Relaxed surfaces of Rb2Zn3Mo6O16 (P-3m1)

Miller indices refer to the conventional cell with roughly a = 5.8 Å, c = 12.1 Å. A slab's termination, or an adsorbate's site, needn't be the most stable one. Unless it was free, the lattice is the bulk crystal's, which may come from another functional.

A (01-13) slab (24 Mo, 64 O, 8 Rb and 12 Zn atoms), relaxed in r2SCAN:
108
Lattice="5.8061 0 0 -2.903 19.3171 0 0 0 31.1742" pbc="T T F"
Rb 0 5.097 7.547
O 2.903 2.32 8.012
O 0 2.581 8.267
O 1.358 0.367 9.356
O 4.449 0.367 9.356
Mo 1.581 2.381 9.428
Mo 4.225 2.381 9.428
O 1.522 4.366 9.513
O 4.284 4.366 9.513
Zn 0 18.762 9.508
Rb 2.903 8.739 10.538
Zn 2.903 19.158 10.623
O 0 2.145 10.747
O 0 17.257 10.711
Mo 2.903 4.115 10.781
O 2.903 2.045 11.021
O 0 6.38 11.094
Mo 0 15.32 11.082
O 2.903 17.131 11.137
O 2.903 6.194 11.213
O -1.416 14.879 12.178
O 1.416 14.879 12.178
Zn 0 3.134 12.373
O 1.573 4.239 12.442
O 4.233 4.239 12.442
Mo -1.318 16.974 12.379
Mo 1.318 16.974 12.379
Zn 2.903 0.844 12.515
O -1.533 18.946 12.54
O 1.533 18.946 12.54
Mo 1.255 6.301 12.562
Mo 4.551 6.301 12.562
O 1.398 8.252 12.628
O 4.408 8.252 12.628
Rb 2.903 12.662 13.187
O 2.903 17.023 13.729
O 0 16.789 13.822
O 0 1.869 13.881
O 2.903 6.06 13.857
Mo 0 8.032 13.919
Zn 2.903 3.955 14.024
O 2.903 1.771 14.195
O 0 5.979 14.17
O 2.903 10.212 14.226
Mo 2.903 19.147 14.15
O 0 10.112 14.351
Rb 0 14.121 14.665
Mo 1.274 1.56 15.487
Mo 4.532 1.56 15.487
Zn 2.903 7.048 15.497
O -1.531 18.933 15.5
O 1.531 18.933 15.5
O 1.572 3.613 15.606
O 4.234 3.613 15.606
O 1.331 8.167 15.568
O 4.475 8.167 15.568
Zn 0 4.732 15.677
Mo 1.629 10.219 15.687
Mo 4.177 10.219 15.687
O -1.531 12.164 15.674
O 1.531 12.164 15.674
Rb 0 16.975 16.509
O 2.903 1.667 16.823
O 0 1.567 16.948
O 2.903 5.801 17.004
O 0 10.009 16.979
Mo 2.903 11.949 17.024
Zn 0 7.825 17.15
Mo 2.903 3.748 17.255
O 0 5.719 17.317
O 2.903 9.91 17.293
O 2.903 14.074 17.445
O 0 14.307 17.352
Rb 2.903 18.434 17.988
O 1.505 3.528 18.546
O 4.301 3.528 18.546
Mo 1.648 5.479 18.612
Mo 4.159 5.479 18.612
O -1.533 12.15 18.634
O 1.533 12.15 18.634
O 1.33 7.54 18.732
O 4.476 7.54 18.732
Zn 0 10.936 18.659
Zn 2.903 8.645 18.801
Mo -1.318 14.123 18.795
Mo 1.318 14.123 18.795
O -1.416 16.218 18.996
O 1.416 16.218 18.996
O 0 5.586 19.961
O 2.903 13.966 20.037
O 2.903 5.4 20.08
Mo 0 15.776 20.092
O 0 9.734 20.153
Mo 0 7.664 20.393
O 2.903 9.634 20.428
O 0 13.839 20.464
Rb 0 3.04 20.636
Zn 2.903 11.939 20.551
O 1.381 7.413 21.661
O 4.425 7.413 21.661
Mo -1.322 9.399 21.746
Mo 1.322 9.399 21.746
Zn 0 12.335 21.667
O -1.545 11.413 21.818
O 1.545 11.413 21.818
O 2.903 9.198 22.907
O 0 9.46 23.162
Rb 2.903 6.683 23.628

A (01-11) slab (18 Mo, 48 O, 6 Rb and 9 Zn atoms), relaxed in r2SCAN:
81
Lattice="5.8061 0 0 -2.903 13.0725 0 0 0 28.9639" pbc="T T F"
Mo 0 9.473 8.057
Zn 2.903 0.194 8.381
O 2.903 3.394 8.429
Rb 2.903 6.058 8.532
O 1.356 1.073 8.7
O 4.45 1.073 8.7
O 0 11.355 8.653
O 0 3.573 8.82
O -1.417 8.567 8.813
O 1.417 8.567 8.813
O 2.903 11.033 8.967
Zn 2.903 13.046 9.518
Mo 1.569 2.809 9.726
Mo 4.238 2.809 9.726
Mo -1.316 10.302 9.983
Mo 1.316 10.302 9.983
Rb 0 6.671 10.639
O 1.561 4.542 10.687
O 4.245 4.542 10.687
O 0 1.998 10.775
O 2.903 1.749 10.962
O -1.538 11.971 11.061
O 1.538 11.971 11.061
O 0 9.457 11.166
O 2.903 9.706 11.19
Zn 0 13.03 11.647
Mo 2.903 3.681 11.733
Mo 2.903 11.365 12.574
Zn 0 2.04 12.678
O 0 5.475 13.112
O 2.903 5.278 13.152
O 0 0.202 13.348
O 1.57 2.993 13.262
O 4.236 2.993 13.262
Rb 0 8.262 13.628
O -1.515 10.529 13.621
O 1.515 10.529 13.621
O 0 13.043 13.568
Mo 1.274 4.728 14.372
Mo 4.532 4.728 14.372
Zn 2.903 1.934 14.482
Mo -1.629 12.212 14.592
Mo 1.629 12.212 14.592
O -1.388 6.412 15.343
O 1.388 6.412 15.343
Rb 2.903 8.679 15.336
O 2.903 3.897 15.395
O 0 3.666 15.615
O 1.57 0.875 15.702
O 4.236 0.875 15.702
O 0 11.663 15.812
O 2.903 11.465 15.852
Zn 0 1.828 16.286
Mo 0 5.576 16.39
Mo 2.903 0.187 17.23
Zn 2.903 3.91 17.317
O 0 7.235 17.774
O 2.903 7.484 17.798
O 1.365 4.97 17.903
O 4.441 4.97 17.903
O 2.903 2.119 18.002
O 0 1.87 18.188
Rb 2.903 10.27 18.325
O -1.342 12.399 18.277
O 1.342 12.399 18.277
Mo 1.587 6.638 18.981
Mo 4.219 6.638 18.981
Mo 1.569 1.059 19.237
Mo 4.238 1.059 19.237
Zn 0 3.894 19.446
O 0 5.908 19.997
O 0 0.295 20.143
O -1.486 8.374 20.151
O 1.486 8.374 20.151
O 1.356 2.795 20.264
O 4.45 2.795 20.264
O 2.903 5.586 20.311
Rb 0 10.883 20.432
O 2.903 0.474 20.535
Zn 2.903 3.674 20.583
Mo 2.903 7.467 20.907

A (02-23) slab (30 Mo, 80 O, 10 Rb and 15 Zn atoms), relaxed in r2SCAN:
135
Lattice="5.8061 0 0 -2.903 28.46 0 0 0 28.3426" pbc="T T F"
O 2.903 3.126 7.975
O 0 3.264 8.295
Rb 0 5.842 8.316
Zn 0 28.375 8.435
O 1.361 0.836 8.621
O 4.445 0.836 8.621
Mo 0 24.601 8.77
O 0 26.55 9.05
Mo 1.583 2.717 9.335
Mo 4.223 2.717 9.335
O 2.903 26.29 9.417
Zn 2.903 28.387 9.648
O -1.417 23.829 9.664
O 1.417 23.829 9.664
Rb 2.903 21.317 9.755
O 1.521 4.575 10.054
O 4.285 4.575 10.054
O 2.903 18.683 10.103
O 0 18.895 10.447
O 0 2.078 10.508
Mo -1.319 25.734 10.535
Mo 1.319 25.734 10.535
Zn 2.903 15.511 10.592
O 2.903 1.892 10.738
Mo 2.903 11.711 10.849
O -1.355 16.428 10.783
O 1.355 16.428 10.783
O 2.903 13.66 11.129
Mo 2.903 3.928 11.171
O -1.537 27.552 11.332
O 1.537 27.552 11.332
O 0 13.366 11.484
Mo -1.57 18.314 11.483
Mo 1.57 18.314 11.483
Zn 2.903 0.24 11.715
O 1.499 10.923 11.743
O 4.307 10.923 11.743
Zn 0 15.479 11.784
Rb 0 22.278 11.757
O 0 25.096 11.84
O 2.903 25.342 11.827
Rb 0 8.523 12.026
O -1.562 20.186 12.133
O 1.562 20.186 12.133
O 0 5.87 12.202
O 2.903 5.737 12.289
Zn 0 2.467 12.367
Mo 1.581 12.84 12.616
Mo 4.225 12.84 12.616
O 0 17.721 12.666
O 1.575 3.49 12.804
O 4.231 3.49 12.804
O 2.903 17.484 12.888
Mo 2.903 27.208 12.928
O 0 0.762 13.347
Mo 2.903 19.507 13.302
O -1.361 14.655 13.392
O 1.361 14.655 13.392
O 2.903 0.556 13.606
Mo 1.274 5.391 13.582
Mo 4.532 5.391 13.582
Zn 2.903 15.792 13.799
Rb 2.903 9.418 13.9
O 2.903 12.201 13.921
O 0 12.428 13.89
O -1.53 26.559 14.126
O 1.53 26.559 14.126
Zn 2.903 2.665 14.171
O 1.373 7.231 14.217
O 4.434 7.231 14.217
O 0 21.589 14.422
Rb 0 24.372 14.442
Zn 0 17.998 14.544
O 2.903 21.362 14.453
O 2.903 4.774 14.737
Mo -1.629 28.399 14.761
Mo 1.629 28.399 14.761
O 0 4.568 14.996
Mo 0 14.284 15.041
O -1.542 19.135 14.95
O 1.542 19.135 14.95
Mo 0 6.582 15.415
O 1.575 1.84 15.539
O 4.231 1.84 15.539
O 0 16.307 15.455
O 2.903 16.069 15.676
Mo -1.322 20.95 15.726
Mo 1.322 20.95 15.726
Zn 0 2.863 15.975
O 2.903 27.921 16.14
O 0 28.053 16.053
O -1.341 13.604 16.21
O 1.341 13.604 16.21
Rb 2.903 25.267 16.317
O 0 8.448 16.516
O 2.903 8.694 16.502
Zn 2.903 5.09 16.628
Rb 2.903 11.512 16.586
Zn 2.903 18.311 16.559
O -1.404 22.868 16.6
O 1.404 22.868 16.6
Mo -1.333 15.476 16.859
Mo 1.333 15.476 16.859
O 2.903 20.425 16.859
O 1.366 6.239 17.011
O 4.44 6.239 17.011
Mo 2.903 1.402 17.172
O 0 20.13 17.214
Mo 0 22.079 17.494
O 2.903 3.438 17.605
O -1.548 17.362 17.56
O 1.548 17.362 17.56
O 0 3.252 17.834
Mo 1.584 8.056 17.808
Mo 4.222 8.056 17.808
Zn 0 18.279 17.751
O 2.903 14.895 17.895
O 0 15.107 18.239
O 1.521 0.755 18.289
O 4.285 0.755 18.289
Rb 0 12.473 18.588
Zn 0 5.403 18.695
O 1.486 9.961 18.679
O 4.32 9.961 18.679
O 0 7.5 18.926
Mo 1.583 2.613 19.008
Mo 4.223 2.613 19.008
O 2.903 7.24 19.293
Mo 2.903 9.19 19.572
O 1.361 4.494 19.722
O 4.445 4.494 19.722
Zn 2.903 5.415 19.907
O 0 2.067 20.048
Rb 2.903 27.948 20.026
O 2.903 2.204 20.367

A (01-12) slab (18 Mo, 48 O, 6 Rb and 9 Zn atoms), relaxed in r2SCAN:
81
Lattice="5.8061 0 0 0 15.7079 0 0 0 28.3883" pbc="T T F"
O 2.903 2.843 7.987
Rb 0 5.569 7.956
O 0 3.016 8.285
O 1.361 0.655 8.935
O 4.445 0.655 8.935
Zn 2.903 15.425 8.879
Mo 1.584 2.616 9.39
Mo 4.222 2.616 9.39
Mo 2.903 11.734 9.729
O 2.903 13.705 9.743
O 1.52 4.553 9.853
O 4.286 4.553 9.853
O 0 13.494 10.141
Zn 0 15.601 10.074
O 0 2.139 10.64
O 1.487 11.086 10.717
O 4.319 11.086 10.717
O 2.903 1.987 10.892
Mo 2.903 4.063 11.047
Rb 0 8.725 11.27
Mo 1.584 13.099 11.324
Mo 4.222 13.099 11.324
O 0 6.123 11.808
O 2.903 6.006 11.913
O 1.367 15.004 11.868
O 4.439 15.004 11.868
Zn 2.903 0.488 12.089
Zn 0 2.777 12.428
O 1.575 3.849 12.725
O 4.231 3.849 12.725
O 2.903 12.637 12.704
O 0 12.881 12.658
Rb 2.903 9.856 13.01
Mo 1.274 5.836 13.239
Mo 4.532 5.836 13.239
Mo 0 14.881 13.494
O 0 1.225 13.636
O 1.372 7.745 13.618
O 4.434 7.745 13.618
O 2.903 1.056 13.921
Zn 2.903 3.219 14.194
O 2.903 5.382 14.468
O 0 5.213 14.753
O 1.372 14.401 14.77
O 4.434 14.401 14.77
Mo 0 7.265 14.894
Mo 1.274 0.602 15.149
Mo 4.532 0.602 15.149
Rb 2.903 12.29 15.379
O 1.575 2.589 15.664
O 4.231 2.589 15.664
O 0 9.265 15.731
O 2.903 9.509 15.684
Zn 0 3.661 15.96
Zn 2.903 5.95 16.299
O 2.903 0.432 16.476
O 1.367 7.142 16.52
O 4.439 7.142 16.52
O 0 0.315 16.58
Mo 1.584 9.047 17.064
Mo 4.222 9.047 17.064
Rb 0 13.421 17.119
Mo 2.903 2.376 17.342
O 2.903 4.452 17.497
O 0 4.3 17.749
O 1.487 11.06 17.671
O 4.319 11.06 17.671
O 0 8.652 18.248
Zn 0 6.545 18.315
O 1.52 1.886 18.535
O 4.286 1.886 18.535
O 2.903 8.441 18.646
Mo 2.903 10.412 18.66
Mo 1.584 3.823 18.998
Mo 4.222 3.823 18.998
O 1.361 5.783 19.453
O 4.445 5.783 19.453
Zn 2.903 6.721 19.51
O 0 3.423 20.104
Rb 0 0.869 20.432
O 2.903 3.595 20.402
